Relaxed point defects in AuAgSc2O4 (Pbcm)

Each is one defect in a periodic cell, named by the atoms that it adds and removes. Nearby atoms may have rearranged, and its site needn't be the most stable one. Unless it was free, the lattice is the bulk crystal's, which may come from another functional.

Sc in place of one O atom (Ag16Au16O63Sc33, charge -3), loosely relaxed in r2SCAN+rVV10:
128
Lattice="-12.7942 0 0 -6.3971 -11.0912 0 -6.3971 0 12.3015" pbc="T T T"
Sc -13.605 -9.72 0.045
Sc -15.183 -6.929 -0.001
Sc -5.56 -6.936 0.011
Sc -7.182 -4.19 0.024
Sc -5.528 -1.401 0.013
O -18.282 -11.001 0.243
Sc -2.355 -1.433 0.2
O -10.637 -2.104 0.314
O -13.229 -2.227 0.461
O -15.253 -10.656 0.853
O -8.72 -10.592 0.984
O -16.766 -7.892 0.953
O -10.374 -7.867 0.985
O -13.552 -7.841 1.041
O -7.184 -7.849 1.012
O -15.13 -5.096 0.967
O -11.983 -5.065 1.013
O -8.77 -5.131 0.969
O -5.564 -5.104 1.042
O -4.036 -2.376 0.999
O -7.158 -2.321 1.014
O -11.965 -10.618 1.054
Sc -11.919 -1.344 1.736
Au -18.48 -10.098 3.021
Au -14.222 -2.196 3.041
Ag -9.477 -0.155 3.042
Au -11.95 -10.589 3.067
Ag -8.562 -10.566 3.11
Ag -16.712 -7.87 3.06
Ag -10.402 -7.885 3.068
Au -13.567 -7.791 3.057
Au -7.229 -7.8 3.064
Ag -8.732 -5.281 3.055
Au -5.562 -5.097 3.056
Ag -15.047 -4.98 3.057
Au -11.969 -4.978 3.072
Ag -10.034 -2.841 3.119
Au -7.208 -2.26 3.056
Ag -4.244 -2.298 3.081
O -15.204 -10.575 5.111
O -11.953 -10.57 5.079
O -13.573 -7.776 5.072
O -10.396 -7.837 5.144
O -7.185 -7.818 5.109
O -15.137 -5.057 5.142
O -8.805 -5.063 5.134
O -5.592 -5.072 5.067
O -11.983 -5.029 5.119
O -7.172 -2.258 5.084
O -21.548 -10.574 5.216
O -16.784 -7.828 5.151
O -16.776 -2.27 5.153
O -10.453 -2.282 5.33
O -18.393 -10.622 5.411
O -13.513 -2.26 5.385
Sc -13.624 -9.664 6.023
Sc -18.358 -6.899 6.13
Sc -15.202 -6.892 6.146
Sc -11.961 -6.893 6.141
Sc -8.812 -6.903 6.139
Sc -16.739 -4.125 6.073
Sc -7.217 -4.118 6.06
Sc -8.828 -1.336 6.097
Sc -5.527 -1.325 6.139
Sc -19.974 -9.686 6.224
Sc -16.766 -9.695 6.185
Sc -10.349 -9.696 6.206
Sc -13.594 -4.085 6.195
Sc -10.366 -4.104 6.21
Sc -15.181 -1.356 6.18
Sc -11.971 -1.342 6.334
O -5.599 -3.222 7.045
O -15.127 -8.723 7.13
O -16.792 -5.954 7.124
O -8.71 -3.208 7.147
O -7.162 -0.4 7.072
O -12.017 -8.758 7.154
O -18.371 -8.662 7.246
O -8.792 -8.698 7.179
O -13.574 -6.006 7.202
O -10.393 -5.997 7.157
O -7.181 -5.963 7.159
O -15.243 -3.236 7.177
O -4.015 -0.421 7.181
O -11.968 -3.305 7.311
O -13.662 -0.391 7.326
O -10.278 -0.399 7.269
Au -18.359 -3.454 9.005
Au -7.355 -0.37 9.052
Au -11.972 -8.776 9.181
Ag -21.565 -8.749 9.235
Ag -15.128 -8.719 9.199
Au -20 -6.032 9.189
Ag -16.75 -6.031 9.2
Au -13.579 -6.004 9.223
Ag -10.401 -6.006 9.227
Ag -8.766 -3.219 9.225
Au -18.354 -8.739 9.261
Au -11.96 -3.285 9.3
Ag -15.297 -3.031 9.25
Au -13.59 -0.43 9.317
Ag -10.383 -0.448 9.32
Ag -16.563 -0.29 9.51
O -18.371 -3.599 10.978
O -7.494 -0.408 11.036
O -12.007 -8.691 11.217
O -19.966 -6.065 11.223
Sc -18.486 -1.491 11.18
O -18.371 -8.807 11.286
O -15.152 -8.785 11.271
O -21.503 -8.736 11.294
O -16.772 -6.02 11.281
O -13.546 -6.015 11.25
O -10.38 -6.012 11.3
O -15.095 -3.295 11.321
O -11.981 -3.264 11.301
O -8.798 -3.234 11.308
O -13.509 -0.473 11.326
O -10.356 -0.493 11.383
Sc -23.155 -9.677 12.182
Sc -19.975 -4.185 12.219
Sc -13.551 -9.756 12.25
Sc -16.718 -9.727 12.293
Sc -15.182 -6.954 12.255
Sc -18.337 -6.943 12.287
Sc -16.748 -4.153 12.271
Sc -10.342 -4.173 12.289
Sc -15.151 -1.424 12.3

Sc in place of one O atom (Ag16Au16O63Sc33, charge +2, atomic moments summing to 0.7 μB), loosely relaxed in r2SCAN+rVV10:
128
Lattice="-12.7942 0 0 -6.3971 -11.0912 0 -6.3971 0 12.3015" pbc="T T T"
Sc -10.358 -9.751 0.001
Sc -5.57 -6.964 -0.001
Sc -5.563 -1.433 0.026
Sc -13.569 -9.73 0.059
Sc -8.81 -1.423 0.065
O -8.739 -10.697 0.943
O -16.77 -7.92 0.932
O -15.198 -10.619 0.975
O -13.567 -7.854 1.042
O -10.399 -7.873 0.964
O -7.184 -7.896 1.048
O -15.162 -5.113 0.959
O -12.005 -5.117 1
O -8.762 -5.133 0.979
O -5.593 -5.116 1.016
O -13.568 -2.426 0.981
O -10.405 -2.392 1.007
O -3.977 -2.364 1.002
O -11.989 -10.666 1.06
O -7.183 -2.361 1.056
Au -18.023 -10.602 2.121
Ag -9.431 -10.071 2.957
Ag -16.823 -7.912 3.011
Ag -10.52 -7.57 3.039
Ag -15.205 -5.134 3.027
Au -12.003 -5.07 3.028
Ag -8.72 -5.076 3.044
Au -5.588 -5.098 3.039
Au -13.583 -2.576 2.987
Au -12.12 -10.666 3.085
Ag -15.157 -10.616 3.056
Au -7.216 -8.011 3.108
Au -13.595 -7.844 3.074
Au -7.198 -2.326 3.079
Ag -3.981 -2.26 3.085
Ag -10.456 -2.243 3.091
Sc -13.525 -0.114 3.965
O -13.565 -2.062 5.013
O -15.185 -10.613 5.131
O -12.054 -10.624 5.109
O -16.8 -7.858 5.086
O -13.577 -7.837 5.104
O -10.427 -7.793 5.122
O -15.172 -5.058 5.093
O -12.007 -5.054 5.059
O -8.775 -5.063 5.11
O -5.608 -5.046 5.063
O -7.182 -2.285 5.104
O -21.364 -10.67 5.229
O -18.529 -10.631 5.221
O -19.982 -7.949 5.16
O -16.759 -2.251 5.175
O -10.459 -2.245 5.175
Sc -10.373 -9.675 5.995
Sc -16.77 -9.678 6.089
Sc -18.367 -6.902 6.063
Sc -15.217 -6.914 6.108
Sc -8.821 -6.902 6.095
Sc -16.77 -4.142 6.091
Sc -13.606 -4.15 6.087
Sc -10.368 -4.14 6.088
Sc -7.213 -4.141 6.149
Sc -8.802 -1.365 6.121
Sc -13.62 -9.681 6.177
Sc -11.976 -6.91 6.177
Sc -5.588 -1.366 6.152
Sc -15.254 -1.381 6.338
Sc -11.92 -1.372 6.381
Sc -19.987 -9.633 6.542
O -15.204 -8.743 7.12
O -8.89 -8.729 7.148
O -16.803 -5.977 7.087
O -10.396 -5.956 7.121
O -7.182 -6.011 7.142
O -15.151 -3.256 7.132
O -8.796 -3.211 7.11
O -4.026 -0.373 7.136
O -11.963 -8.785 7.164
O -18.299 -8.701 7.233
O -13.604 -5.956 7.157
O -12.018 -3.275 7.184
O -18.38 -3.23 7.163
O -7.201 -0.455 7.211
O -10.35 -0.396 7.179
O -13.594 -0.501 7.334
Ag -15.169 -8.764 9.199
Au -11.969 -8.809 9.203
Ag -21.619 -8.71 9.202
Au -19.987 -6.029 9.169
Ag -16.802 -6.003 9.173
Au -13.597 -6.009 9.196
Ag -10.416 -5.984 9.202
Au -18.353 -3.256 9.183
Ag -15.152 -3.269 9.226
Au -11.989 -3.261 9.221
Ag -8.78 -3.237 9.183
Au -7.169 -0.469 9.248
Ag -16.861 -0.441 9.233
Au -18.336 -8.772 9.254
Au -13.608 -0.504 9.343
Ag -10.369 -0.444 9.251
O -19.976 -6.072 11.198
O -13.568 -6.057 11.229
O -18.359 -3.299 11.211
O -11.991 -3.26 11.249
O -11.999 -8.851 11.254
O -21.482 -8.778 11.253
O -18.379 -8.845 11.269
O -15.172 -8.81 11.283
O -16.777 -6.032 11.261
O -10.398 -6.044 11.282
O -8.785 -3.261 11.253
O -15.176 -3.238 11.307
O -16.827 -0.491 11.339
O -13.589 -0.5 11.342
O -10.408 -0.5 11.313
O -7.112 -0.495 11.296
Sc -23.052 -9.671 12.085
Sc -18.353 -6.968 12.245
Sc -20.01 -4.231 12.193
Sc -18.35 -1.532 12.236
Sc -13.66 -9.707 12.262
Sc -15.201 -6.958 12.284
Sc -21.587 -6.942 12.295
Sc -16.74 -4.22 12.296
Sc -13.6 -4.193 12.263
Sc -10.366 -4.192 12.268
Sc -8.807 -1.425 12.287

Sc in place of one O atom (Ag16Au16O63Sc33, charge -2, atomic moments summing to 0.7 μB), loosely relaxed in r2SCAN+rVV10:
128
Lattice="-12.7942 0 0 -6.3971 -11.0912 0 -6.3971 0 12.3015" pbc="T T T"
Sc -13.621 -9.667 0.029
Sc -10.342 -9.671 0.046
Sc -5.579 -6.881 0.023
Sc -7.208 -4.136 0.037
Sc -13.599 -4.082 0.108
Sc -5.561 -1.342 0.087
O -18.292 -10.945 0.224
O -13.3 -2.048 0.441
O -10.609 -2.092 0.455
O -15.279 -10.658 0.83
O -8.726 -10.604 0.989
O -16.77 -7.831 0.953
O -13.585 -7.797 1.032
O -10.403 -7.811 1.001
O -7.199 -7.815 1.028
O -15.199 -5.082 0.987
O -8.807 -5.059 0.988
O -11.949 -5.037 1.035
O -3.978 -2.284 0.996
O -7.255 -2.243 1.008
O -12 -10.558 1.067
O -5.589 -5.037 1.055
Sc -11.961 -1.258 1.727
Ag -15.7 -11.024 2.991
Au -18.373 -10.037 3.019
Au -7.201 -2.259 3.037
Au -11.97 -10.595 3.069
Ag -16.674 -7.817 3.063
Au -13.576 -7.802 3.054
Ag -10.451 -7.794 3.076
Au -7.253 -7.817 3.068
Ag -15.224 -5.197 3.075
Ag -8.733 -5.238 3.063
Au -5.576 -5.076 3.068
Au -11.941 -5.031 3.096
Au -13.78 -2.82 3.083
Ag -3.866 -2.293 3.07
Ag -1.782 -0.103 3.099
Ag -10.057 -2.763 3.156
O -15.208 -10.623 5.093
O -11.957 -10.611 5.068
O -10.398 -7.862 5.144
O -13.575 -7.813 5.074
O -7.184 -7.843 5.101
O -11.978 -5.07 5.143
O -8.798 -5.094 5.141
O -5.594 -5.108 5.078
O -16.747 -2.311 5.136
O -7.173 -2.316 5.052
O -21.55 -10.645 5.176
O -16.782 -7.863 5.156
O -15.132 -5.108 5.155
O -10.455 -2.318 5.283
O -18.383 -10.669 5.384
O -13.534 -2.274 5.431
Sc -13.616 -9.701 6.02
Sc -18.36 -6.941 6.149
Sc -8.811 -6.944 6.143
Sc -16.738 -4.167 6.072
Sc -7.211 -4.161 6.088
Sc -8.818 -1.381 6.084
Sc -5.518 -1.37 6.101
Sc -19.984 -9.726 6.164
Sc -16.771 -9.733 6.182
Sc -10.34 -9.738 6.156
Sc -15.2 -6.935 6.173
Sc -11.961 -6.938 6.16
Sc -13.592 -4.12 6.222
Sc -10.365 -4.147 6.217
Sc -15.188 -1.38 6.23
Sc -11.972 -1.371 6.339
O -7.156 -0.455 7.024
O -15.125 -8.779 7.136
O -8.789 -8.754 7.15
O -16.796 -5.992 7.131
O -8.719 -3.233 7.142
O -5.589 -3.247 7.06
O -12.011 -8.808 7.154
O -18.378 -8.716 7.239
O -19.978 -6.001 7.183
O -13.572 -6.041 7.222
O -10.385 -6.03 7.161
O -15.25 -3.286 7.182
O -10.268 -0.449 7.242
O -4.034 -0.447 7.177
O -11.948 -3.33 7.327
O -13.647 -0.4 7.321
Au -18.389 -3.424 9.041
Au -7.355 -0.35 8.988
Ag -21.576 -8.755 9.209
Au -11.974 -8.772 9.184
Ag -15.149 -8.72 9.216
Au -20.006 -6.001 9.223
Ag -16.768 -6.028 9.202
Au -13.588 -5.998 9.245
Ag -10.418 -5.999 9.227
Ag -8.756 -3.25 9.225
Ag -15.302 -3.079 9.23
Au -18.368 -8.735 9.259
Au -11.964 -3.262 9.324
Au -13.577 -0.415 9.307
Ag -10.436 -0.413 9.284
Ag -16.548 -0.324 9.497
O -18.426 -3.511 11.032
O -7.495 -0.304 10.961
O -12.021 -8.635 11.221
Sc -18.514 -1.418 11.172
O -18.387 -8.758 11.289
O -21.531 -8.702 11.28
O -15.182 -8.735 11.302
O -16.783 -5.986 11.278
O -13.576 -5.962 11.276
O -10.418 -5.952 11.295
O -19.976 -5.949 11.263
O -15.124 -3.27 11.292
O -12.006 -3.185 11.334
O -8.792 -3.221 11.31
O -13.492 -0.416 11.313
O -10.44 -0.409 11.349
Sc -15.185 -1.366 12.126
Sc -23.178 -9.609 12.198
Sc -21.594 -6.868 12.243
Sc -16.777 -4.119 12.23
Sc -13.585 -9.697 12.262
Sc -18.366 -6.89 12.274
Sc -15.206 -6.903 12.288
Sc -10.362 -4.118 12.291
Sc -8.814 -1.33 12.279

Sc in place of one Ag atom (Ag15Au16O64Sc33, charge +1, atomic moments summing to 0.7 μB), relaxed in r2SCAN+rVV10:
128
Lattice="-12.7942 0 0 -6.3971 -11.0912 0 -6.3971 0 12.3015" pbc="T T T"
Sc -10.37 -9.705 0
Sc -7.217 -9.705 0.003
Sc -11.979 -6.925 0.002
Sc -10.381 -4.164 -0.001
Sc -3.978 -4.158 0
O -18.388 -10.626 1.044
O -12.017 -10.621 1.047
O -8.787 -10.634 1.002
O -16.803 -7.862 1
O -13.592 -7.862 1.035
O -10.409 -7.864 0.996
O -7.19 -7.853 1.045
O -15.183 -5.091 0.997
O -12.004 -5.082 1.046
O -8.787 -5.087 0.998
O -5.609 -5.075 1.049
O -13.586 -2.304 1.041
O -10.409 -2.32 0.981
O -7.199 -2.297 1.044
O -4.013 -2.313 0.996
O -15.172 -10.629 1.089
Sc -14.994 -10.715 3.075
Au -18.301 -10.63 3.074
Au -12.022 -10.623 3.075
Ag -8.758 -10.643 3.075
Ag -16.815 -7.864 3.072
Au -13.641 -7.914 3.075
Ag -10.411 -7.853 3.072
Au -7.206 -7.861 3.074
Ag -15.156 -5.089 3.075
Au -11.995 -5.09 3.075
Ag -8.784 -5.098 3.075
Au -5.603 -5.072 3.075
Au -13.594 -2.303 3.073
Ag -10.388 -2.263 3.074
Au -7.236 -2.273 3.074
Ag -4.015 -2.322 3.074
O -21.582 -10.634 5.148
O -18.387 -10.626 5.105
O -15.172 -10.63 5.06
O -12.017 -10.621 5.103
O -16.804 -7.862 5.144
O -13.592 -7.862 5.114
O -10.409 -7.864 5.148
O -7.19 -7.852 5.104
O -12.004 -5.081 5.104
O -5.609 -5.075 5.102
O -13.586 -2.304 5.103
O -7.198 -2.297 5.102
O -15.183 -5.092 5.152
O -8.786 -5.087 5.151
O -10.41 -2.32 5.167
O -4.013 -2.313 5.152
Sc -20.011 -9.704 6.145
Sc -10.37 -9.702 6.149
Sc -18.376 -6.928 6.15
Sc -11.976 -6.927 6.145
Sc -8.82 -6.932 6.149
Sc -16.772 -4.157 6.149
Sc -16.785 -9.694 6.157
Sc -13.601 -9.69 6.204
Sc -15.215 -6.929 6.151
Sc -13.613 -4.157 6.153
Sc -10.38 -4.163 6.15
Sc -7.217 -4.162 6.152
Sc -15.214 -1.388 6.151
Sc -11.979 -1.391 6.155
Sc -8.827 -1.407 6.177
Sc -5.579 -1.389 6.154
O -15.192 -8.787 7.144
O -8.785 -8.777 7.141
O -16.806 -6.002 7.143
O -10.408 -6.005 7.145
O -15.185 -3.229 7.143
O -8.786 -3.229 7.15
O -4.014 -0.452 7.142
O -10.394 -0.443 7.137
O -18.393 -8.786 7.187
O -11.999 -8.784 7.2
O -19.987 -6.012 7.19
O -13.59 -6.015 7.193
O -12.003 -3.241 7.199
O -5.608 -3.238 7.191
O -13.589 -0.463 7.193
O -7.206 -0.463 7.19
Ag -21.573 -8.774 9.223
Au -18.382 -8.782 9.218
Ag -15.176 -8.774 9.229
Au -11.984 -8.783 9.232
Au -20.003 -6.013 9.222
Ag -16.824 -5.999 9.225
Au -13.606 -6.014 9.224
Ag -10.427 -6 9.226
Au -18.389 -3.237 9.222
Ag -15.17 -3.231 9.222
Au -11.991 -3.237 9.229
Ag -8.773 -3.23 9.23
Au -13.612 -0.459 9.224
Au -7.213 -0.46 9.226
Ag -16.817 -0.448 9.224
Ag -10.42 -0.448 9.223
O -21.589 -8.786 11.308
O -18.394 -8.784 11.25
O -15.182 -8.777 11.31
O -11.995 -8.785 11.263
O -19.986 -6.014 11.252
O -16.805 -6.005 11.306
O -13.589 -6.011 11.256
O -10.408 -6.003 11.308
O -18.4 -3.241 11.252
O -15.183 -3.229 11.302
O -12.004 -3.237 11.26
O -8.787 -3.229 11.309
O -13.602 -0.462 11.26
O -10.411 -0.452 11.305
O -7.191 -0.463 11.256
O -16.791 -0.442 11.31
Sc -19.997 -9.691 12.246
Sc -23.182 -9.697 12.293
Sc -21.608 -6.926 12.298
Sc -15.214 -6.93 12.3
Sc -11.981 -6.926 12.3
Sc -20.009 -4.16 12.297
Sc -13.613 -4.164 12.298
Sc -18.374 -1.39 12.295
Sc -15.225 -1.404 12.271
Sc -11.974 -1.388 12.296
Sc -8.819 -1.386 12.298

Sc in place of one Au atom (Ag16Au15O64Sc33, charge +2), loosely relaxed in r2SCAN+rVV10:
128
Lattice="-12.7942 0 0 -6.3971 -11.0912 0 -6.3971 0 12.3015" pbc="T T T"
Sc -15.204 -6.929 0.001
Sc -8.817 -6.926 0.002
Sc -10.366 -4.163 0.003
Sc -3.97 -4.159 0.002
Sc -8.807 -1.387 -0.001
Sc -16.757 -9.703 0.058
O -15.165 -10.639 1.012
O -11.991 -10.624 1.047
O -8.745 -10.625 1.028
O -16.798 -7.854 1.02
O -13.579 -7.852 1.043
O -10.398 -7.865 1
O -15.17 -5.082 1.005
O -12 -5.076 1.046
O -8.775 -5.094 1.006
O -5.601 -5.083 1.046
O -10.404 -2.313 1.012
O -7.182 -2.307 1.043
O -4 -2.31 1.001
O -7.18 -7.888 1.059
O -13.573 -2.293 1.065
O -18.43 -10.628 1.22
Sc -19.1 -10.659 3.073
Ag -15.07 -10.643 3.073
Au -12.023 -10.627 3.074
Ag -9.097 -10.624 3.073
Au -7.155 -7.93 3.074
Ag -16.757 -7.782 3.074
Au -13.588 -7.846 3.075
Ag -10.447 -7.834 3.074
Ag -15.153 -5.092 3.075
Au -11.99 -5.067 3.075
Ag -8.755 -5.08 3.074
Au -5.59 -5.089 3.074
Ag -10.358 -2.367 3.073
Au -13.558 -2.255 3.074
Au -7.192 -2.319 3.074
Ag -4.06 -2.345 3.074
O -18.43 -10.627 4.926
O -21.537 -10.624 5.119
O -15.165 -10.638 5.135
O -11.99 -10.624 5.102
O -19.974 -7.888 5.089
O -16.799 -7.854 5.128
O -13.578 -7.852 5.106
O -10.397 -7.864 5.147
O -15.169 -5.083 5.145
O -11.999 -5.075 5.104
O -8.775 -5.094 5.142
O -5.6 -5.083 5.102
O -16.793 -2.31 5.146
O -13.572 -2.291 5.083
O -10.403 -2.312 5.135
O -7.181 -2.307 5.106
Sc -16.756 -9.703 6.09
Sc -15.205 -6.931 6.149
Sc -8.817 -6.926 6.146
Sc -16.765 -4.158 6.147
Sc -10.365 -4.161 6.146
Sc -8.806 -1.387 6.148
Sc -20.009 -9.696 6.24
Sc -13.605 -9.701 6.157
Sc -10.373 -9.701 6.151
Sc -18.362 -6.926 6.152
Sc -11.969 -6.932 6.153
Sc -13.605 -4.167 6.162
Sc -7.208 -4.158 6.16
Sc -15.214 -1.39 6.156
Sc -11.958 -1.394 6.162
Sc -5.573 -1.388 6.158
O -15.199 -8.786 7.124
O -16.796 -6.004 7.138
O -10.396 -6 7.142
O -15.17 -3.222 7.139
O -8.785 -3.226 7.142
O -10.415 -0.432 7.113
O -3.989 -0.449 7.141
O -18.369 -8.802 7.173
O -11.988 -8.787 7.2
O -8.782 -8.774 7.155
O -19.98 -6.027 7.186
O -13.583 -6.012 7.195
O -18.388 -3.24 7.196
O -11.992 -3.224 7.186
O -13.572 -0.473 7.184
O -7.187 -0.465 7.194
Ag -21.575 -8.77 9.243
Au -18.361 -8.79 9.215
Ag -15.177 -8.771 9.207
Au -11.965 -8.789 9.235
Au -19.991 -6.016 9.22
Ag -16.81 -5.996 9.223
Au -13.594 -6.016 9.229
Ag -10.413 -5.996 9.227
Au -18.371 -3.229 9.227
Ag -15.161 -3.224 9.225
Au -11.974 -3.229 9.222
Ag -8.763 -3.224 9.226
Au -13.588 -0.463 9.225
Au -7.191 -0.463 9.225
Ag -16.813 -0.438 9.236
Ag -10.415 -0.439 9.213
O -18.385 -8.786 11.25
O -21.595 -8.784 11.328
O -15.179 -8.774 11.295
O -11.971 -8.801 11.276
O -19.979 -6.011 11.254
O -16.794 -6.001 11.308
O -13.582 -6.026 11.264
O -10.399 -6.003 11.311
O -18.389 -3.226 11.264
O -15.182 -3.227 11.308
O -11.99 -3.24 11.254
O -8.773 -3.222 11.311
O -13.585 -0.465 11.255
O -7.174 -0.473 11.265
O -16.813 -0.433 11.337
O -10.387 -0.45 11.307
Sc -13.612 -9.698 12.21
Sc -20.002 -9.7 12.293
Sc -16.771 -9.701 12.299
Sc -18.367 -6.931 12.298
Sc -11.965 -6.926 12.298
Sc -20.002 -4.168 12.288
Sc -13.605 -4.158 12.29
Sc -18.356 -1.395 12.287
Sc -11.971 -1.388 12.292
Sc -8.817 -1.39 12.293

Sc in place of one Au atom (Ag16Au15O64Sc33, charge +1, atomic moments summing to 0.7 μB), relaxed in r2SCAN+rVV10:
128
Lattice="-12.7942 0 0 -6.3971 -11.0912 0 -6.3971 0 12.3015" pbc="T T T"
Sc -13.609 -9.703 0.002
Sc -8.819 -6.93 0.002
Sc -10.371 -4.162 0.003
Sc -3.974 -4.16 0
Sc -8.81 -1.385 0
Sc -5.578 -1.385 0.002
Sc -2.424 -1.384 0.001
O -15.179 -10.636 0.99
O -11.999 -10.624 1.047
O -8.781 -10.628 0.992
O -16.803 -7.867 1.005
O -10.403 -7.861 1
O -7.18 -7.879 1.049
O -13.586 -7.849 1.045
O -15.176 -5.086 1.005
O -12.001 -5.075 1.046
O -8.782 -5.093 1.006
O -5.603 -5.084 1.045
O -13.567 -2.286 1.05
O -10.417 -2.306 0.999
O -7.191 -2.308 1.045
O -4.004 -2.317 1.001
O -18.419 -10.629 1.076
Sc -18.54 -10.634 3.075
Ag -15.246 -10.631 3.074
Au -11.99 -10.626 3.075
Ag -8.837 -10.621 3.074
Ag -16.779 -7.878 3.074
Au -13.599 -7.855 3.074
Ag -10.44 -7.86 3.074
Au -7.153 -7.936 3.074
Ag -15.166 -5.096 3.075
Au -11.988 -5.073 3.074
Ag -8.763 -5.09 3.074
Au -5.591 -5.091 3.074
Ag -10.393 -2.296 3.073
Au -7.207 -2.303 3.074
Ag -4.046 -2.325 3.073
Au -13.541 -2.231 3.073
O -18.418 -10.629 5.074
O -11.998 -10.623 5.104
O -19.973 -7.879 5.098
O -16.803 -7.866 5.142
O -10.403 -7.86 5.148
O -13.585 -7.849 5.103
O -15.176 -5.085 5.145
O -12 -5.074 5.102
O -8.782 -5.092 5.143
O -5.602 -5.084 5.103
O -16.798 -2.317 5.145
O -13.566 -2.286 5.096
O -10.416 -2.306 5.147
O -7.19 -2.308 5.103
O -21.575 -10.629 5.156
O -15.178 -10.636 5.158
Sc -13.61 -9.702 6.147
Sc -15.208 -6.931 6.15
Sc -8.818 -6.932 6.147
Sc -16.769 -4.158 6.149
Sc -10.371 -4.16 6.145
Sc -15.217 -1.385 6.146
Sc -8.81 -1.386 6.148
Sc -5.577 -1.386 6.146
Sc -20.016 -9.708 6.208
Sc -16.764 -9.705 6.154
Sc -10.379 -9.702 6.151
Sc -18.369 -6.931 6.153
Sc -11.974 -6.93 6.15
Sc -13.608 -4.161 6.151
Sc -7.211 -4.159 6.153
Sc -11.969 -1.39 6.208
O -15.186 -8.774 7.141
O -16.797 -6.003 7.141
O -10.401 -6 7.141
O -15.175 -3.226 7.139
O -8.787 -3.231 7.141
O -4.007 -0.456 7.14
O -18.389 -8.786 7.196
O -12 -8.782 7.192
O -8.79 -8.77 7.153
O -19.985 -6.019 7.188
O -13.587 -6.008 7.194
O -18.394 -3.24 7.189
O -11.997 -3.243 7.2
O -13.594 -0.475 7.207
O -10.399 -0.451 7.151
O -7.186 -0.466 7.186
Ag -21.569 -8.764 9.233
Au -18.378 -8.779 9.229
Ag -15.172 -8.764 9.219
Au -11.981 -8.777 9.221
Au -19.998 -6.01 9.222
Ag -16.813 -5.997 9.225
Au -13.601 -6.009 9.227
Ag -10.415 -5.996 9.224
Au -18.379 -3.237 9.219
Ag -15.163 -3.228 9.224
Au -11.983 -3.238 9.232
Ag -8.766 -3.228 9.226
Au -13.602 -0.463 9.237
Ag -10.414 -0.451 9.231
Au -7.205 -0.462 9.212
Ag -16.811 -0.45 9.218
O -7.197 -0.475 11.241
O -21.583 -8.774 11.311
O -18.397 -8.781 11.257
O -15.187 -8.77 11.299
O -11.991 -8.785 11.254
O -19.984 -6.008 11.255
O -16.798 -6 11.308
O -13.587 -6.018 11.262
O -10.4 -6.003 11.308
O -18.394 -3.242 11.252
O -15.184 -3.23 11.309
O -11.996 -3.24 11.263
O -8.778 -3.226 11.311
O -16.795 -0.451 11.298
O -13.583 -0.466 11.262
O -10.404 -0.456 11.309
Sc -13.618 -9.71 12.241
Sc -18.366 -1.388 12.242
Sc -23.162 -9.707 12.296
Sc -16.778 -9.704 12.299
Sc -21.606 -6.929 12.3
Sc -18.371 -6.93 12.299
Sc -11.971 -6.931 12.297
Sc -20.007 -4.162 12.299
Sc -13.61 -4.159 12.298
